Relaxed structures: Cmce Ba2PdF6(100) on Fd-3m Ge(100)

2 cells of Ba2PdF6(100) on 5 of Ge(100), with [011] along [01-3]; the film is strained by +3.0% and +3.0% in the plane and −3.2% along its normal. The learned potential PET-MAD placed the film on the substrate, for up to three pairs of terminations. DFT then relaxed up to 6 Å on each side of the interface, with the rest of the substrate held and the rest of the film rigid, and the same atoms of each slab alone.

The interface (24 Ba, 72 F, 80 Ge, 10 H and 12 Pd atoms), relaxed in r2SCAN+rVV10:
198
Lattice="4.0008 8.0016 0 -8.0016 4.0008 0 0 0 61.44" pbc="T T F"
H -2.807 2.016 6.77
H -1.188 2.007 6.775
H -6.807 6.016 6.77
H -5.189 6.008 6.775
H -2.807 6.016 6.77
H -1.188 6.008 6.775
H 1.194 6.016 6.77
H 2.812 6.008 6.775
H -2.807 10.017 6.77
H -1.188 10.009 6.775
Ge -3.996 2.009 7.714
Ge 0.005 2.009 7.714
Ge -3.996 6.01 7.714
Ge 0.005 6.01 7.714
Ge -3.996 10.011 7.714
Ge 0.003 0.008 9.091
Ge -3.997 4.009 9.091
Ge 0.003 4.009 9.091
Ge -3.997 8.01 9.091
Ge 0.003 8.01 9.091
Ge -5.998 4.005 10.5
Ge -1.997 4.005 10.5
Ge 2.004 4.005 10.5
Ge -1.997 8.006 10.5
Ge 2.004 8.006 10.5
Ge -1.999 2.005 11.921
Ge -6 6.005 11.921
Ge -1.999 6.005 11.921
Ge 2.001 6.005 11.921
Ge -2 10.006 11.921
Ge -4.001 2 13.338
Ge 0 2 13.338
Ge -4.001 6.001 13.338
Ge 0 6.001 13.338
Ge -4.001 10.002 13.338
Ge 0 0 14.753
Ge -4.001 4.001 14.753
Ge 0 4.001 14.753
Ge -4.001 8.002 14.753
Ge 0 8.002 14.753
Ge -6.001 4.001 16.167
Ge -2 4.001 16.167
Ge 2 4.001 16.167
Ge -2 8.002 16.167
Ge 2 8.002 16.167
Ge -2 2 17.582
Ge -6.001 6.001 17.582
Ge -2 6.001 17.582
Ge 2 6.001 17.582
Ge -2 10.002 17.582
Ge -4.001 2 18.996
Ge 0 2 18.996
Ge -4.001 6.001 18.996
Ge 0 6.001 18.996
Ge -4.001 10.002 18.996
Ge 0 0 20.411
Ge -4.001 4.001 20.411
Ge 0 4.001 20.411
Ge -4.001 8.002 20.411
Ge 0 8.002 20.411
Ge -6.001 4.001 21.825
Ge -2 4.001 21.825
Ge 2 4.001 21.825
Ge -2 8.002 21.825
Ge 2 8.002 21.825
Ge -2 2 23.24
Ge -6.001 6.001 23.24
Ge -2 6.001 23.24
Ge 2 6.001 23.24
Ge -2 10.002 23.24
Ge -0.005 5.936 24.634
Ge -4 6.06 24.643
Ge -0.008 1.932 24.65
Ge -3.991 2.069 24.655
Ge -4.006 9.995 24.712
Ge 0.019 7.99 25.933
Ge -0.067 3.908 26.052
Ge -3.936 4.117 26.079
Ge -3.996 7.994 26.168
Ge -4.001 11.984 26.167
Ge 1.908 3.877 27.5
Ge -5.925 4.123 27.52
Ge -1.884 7.831 27.469
Ge 1.9 8.098 27.501
Ge -1.988 4.023 27.605
Ge -1.152 9.972 28.434
Ge 1.194 5.978 28.567
Ge -2.677 2.023 28.98
Ge -6.636 5.999 29.064
Ge -1.377 5.988 29.102
F 2.217 5.924 30.192
F -4.995 6.175 30.158
F -1.972 9.924 30.206
F 0.19 3.958 30.932
Ba -3.612 8.156 31.33
Ba -5.266 3.996 31.667
Ba -1.15 2.212 31.969
Ba 0.436 6.062 32.136
F -3.586 5.775 32.67
F -1.295 7.987 32.669
F -3.212 10.508 32.719
F -3.674 2.379 32.833
F 2.299 7.782 32.77
F -6.764 5.678 32.879
F -5.605 8.388 32.924
F -1.189 4.415 33.39
Pd 3.555 7.126 34.177
Pd -0.556 9.132 34.167
Pd -6.406 7.116 34.25
Pd -2.692 5.247 34.383
F -4.171 6 35.457
F -1.274 7.834 35.51
F 0.76 1.917 35.609
F -3.929 2.325 35.642
F 1.989 4.483 35.641
F 2.289 7.748 35.591
F -3.183 10.5 35.572
F -1.762 4.756 36.05
Ba -1.567 2.188 36.899
Ba -5.569 4.189 36.896
Ba 0.432 6.189 36.896
Ba -3.568 8.189 36.899
F 0.452 1.139 38.372
F -3.581 3.236 38.373
F -0.548 4.14 38.372
F 2.42 5.237 38.373
F -4.583 6.238 38.376
F -1.549 7.14 38.372
F 1.419 8.239 38.376
F -2.549 10.142 38.372
Ba -2.567 5.19 39.848
Ba 3.435 7.191 39.848
Ba 1.437 3.192 39.851
Ba -0.563 9.193 39.851
F -0.311 1.563 41.104
F -2.827 2.828 41.119
F -0.202 4.94 41.105
F -4.929 5.451 41.118
F 1.072 7.451 41.118
F -2.312 7.564 41.104
F -4.828 8.829 41.119
F -2.202 10.941 41.105
Pd -1.563 2.192 42.501
Pd -5.57 4.19 42.499
Pd 0.431 6.191 42.499
Pd -3.563 8.193 42.501
F -0.301 1.55 43.883
F -2.821 2.813 43.895
F -0.205 4.928 43.882
F -4.934 5.442 43.895
F 1.067 7.442 43.895
F -2.301 7.551 43.883
F -4.822 8.814 43.895
F -2.206 10.929 43.882
Ba 1.432 3.189 45.149
Ba -0.569 9.19 45.149
Ba -2.567 5.189 45.152
Ba 3.434 7.189 45.152
F 0.452 1.14 46.626
F -3.582 3.237 46.629
F -0.548 4.139 46.626
F 2.419 5.238 46.629
F -4.582 6.237 46.626
F -1.548 7.141 46.626
F 1.42 8.237 46.626
F -2.549 10.14 46.626
Ba -1.566 2.189 48.101
Ba -5.564 4.192 48.105
Ba 0.437 6.192 48.105
Ba -3.567 8.191 48.101
F 0.798 1.939 49.358
F -3.929 2.45 49.371
F 2.072 4.45 49.371
F -1.312 4.563 49.357
F -3.828 5.829 49.372
F 2.174 7.829 49.372
F -1.202 7.94 49.358
F -3.312 10.565 49.357
Pd -2.565 5.187 50.736
Pd 3.436 7.188 50.736
Pd 1.428 3.19 50.765
Pd -0.573 9.192 50.765
F 0.777 1.892 52.144
F -1.303 4.546 52.098
F -3.815 5.804 52.121
F 2.187 7.805 52.121
F -1.223 7.893 52.144
F -3.304 10.547 52.098
F -3.926 2.482 52.152
F 2.075 4.482 52.152
Ba -1.575 2.186 53.433
Ba -5.577 4.185 53.433
Ba 0.424 6.185 53.433
Ba -3.575 8.187 53.433
F -0.391 4.093 54.588
F -4.788 6.292 54.583
F 1.213 8.292 54.583
F -2.392 10.094 54.588

The strained slab of Cmce Ba2PdF6(100) alone (24 Ba, 72 F and 12 Pd atoms), relaxed in r2SCAN+rVV10:
108
Lattice="4.0008 8.0016 0 -8.0016 4.0008 0 0 0 38.4" pbc="T T F"
F -1.909 10.504 7.075
F -4.473 6.627 7.349
F 2.502 6.383 7.458
F -0.518 4.448 7.729
Ba -3.603 8.887 8.001
Ba -5.355 4.542 8.327
Ba 0.561 6.341 8.868
Ba -1.53 2.835 9.153
F -2.995 5.149 9.47
F 0.926 2.08 9.566
F -4.067 2.487 9.557
F -1.413 8.053 9.569
F -3.17 11.011 9.709
F 2.282 8.285 9.77
F -5.684 8.558 9.81
F -0.695 4.758 10.91
Pd -0.669 9.238 10.964
Pd 1.541 3.24 11.056
Pd 3.492 7.408 11.076
Pd -2.56 5.238 11.394
F -4.356 5.81 11.96
F -3.902 2.434 12.347
F 0.715 1.975 12.352
F -1.216 7.972 12.379
F -3.34 10.569 12.437
F 2.055 4.419 12.546
F 2.145 7.821 12.467
F -2.097 5.123 13.29
Ba -1.576 2.186 13.707
Ba -5.579 4.187 13.703
Ba 0.423 6.187 13.703
Ba -3.577 8.187 13.707
F 0.443 1.136 15.18
F -3.591 3.234 15.18
F -0.557 4.138 15.18
F 2.411 5.235 15.18
F -4.592 6.236 15.183
F -1.558 7.138 15.18
F 1.41 8.236 15.183
F -2.558 10.139 15.18
Ba 1.428 3.19 16.659
Ba -2.576 5.188 16.655
Ba 3.426 7.188 16.655
Ba -0.573 9.191 16.659
F -0.321 1.561 17.911
F -2.836 2.826 17.926
F -0.211 4.938 17.912
F -4.938 5.449 17.925
F 1.063 7.449 17.925
F -2.321 7.562 17.911
F -4.837 8.827 17.926
F -2.211 10.939 17.912
Pd -1.572 2.19 19.309
Pd -5.58 4.188 19.306
Pd 0.422 6.188 19.306
Pd -3.572 8.191 19.309
F -0.31 1.548 20.691
F -2.83 2.811 20.703
F -0.214 4.926 20.689
F -4.943 5.439 20.702
F 1.058 7.44 20.702
F -2.311 7.549 20.691
F -4.831 8.812 20.703
F -2.215 10.927 20.689
Ba 1.423 3.187 21.956
Ba -2.577 5.186 21.96
Ba 3.425 7.187 21.96
Ba -0.578 9.188 21.956
F 0.443 1.138 23.433
F -3.591 3.235 23.436
F -0.557 4.137 23.433
F 2.41 5.236 23.436
F -4.591 6.235 23.434
F -1.558 7.139 23.433
F 1.411 8.235 23.434
F -2.558 10.138 23.433
Ba -1.575 2.187 24.908
Ba -5.574 4.19 24.912
Ba 0.428 6.19 24.912
Ba -3.576 8.189 24.908
F 0.789 1.937 26.165
F -3.938 2.448 26.178
F 2.063 4.448 26.178
F -1.321 4.561 26.165
F -3.837 5.827 26.179
F 2.165 7.827 26.179
F -1.211 7.938 26.165
F -3.321 10.562 26.165
Pd -2.574 5.185 27.544
Pd 3.427 7.186 27.544
Pd 1.419 3.188 27.572
Pd -0.582 9.19 27.572
F -1.312 4.544 28.905
F -3.824 5.802 28.928
F 2.177 7.802 28.928
F -3.313 10.545 28.905
F 0.768 1.89 28.951
F -3.935 2.48 28.959
F 2.066 4.48 28.959
F -1.233 7.891 28.951
Ba -1.584 2.184 30.24
Ba -5.587 4.183 30.24
Ba 0.415 6.183 30.24
Ba -3.584 8.185 30.24
F -0.4 4.09 31.395
F -4.797 6.289 31.391
F 1.204 8.29 31.391
F -2.401 10.092 31.395
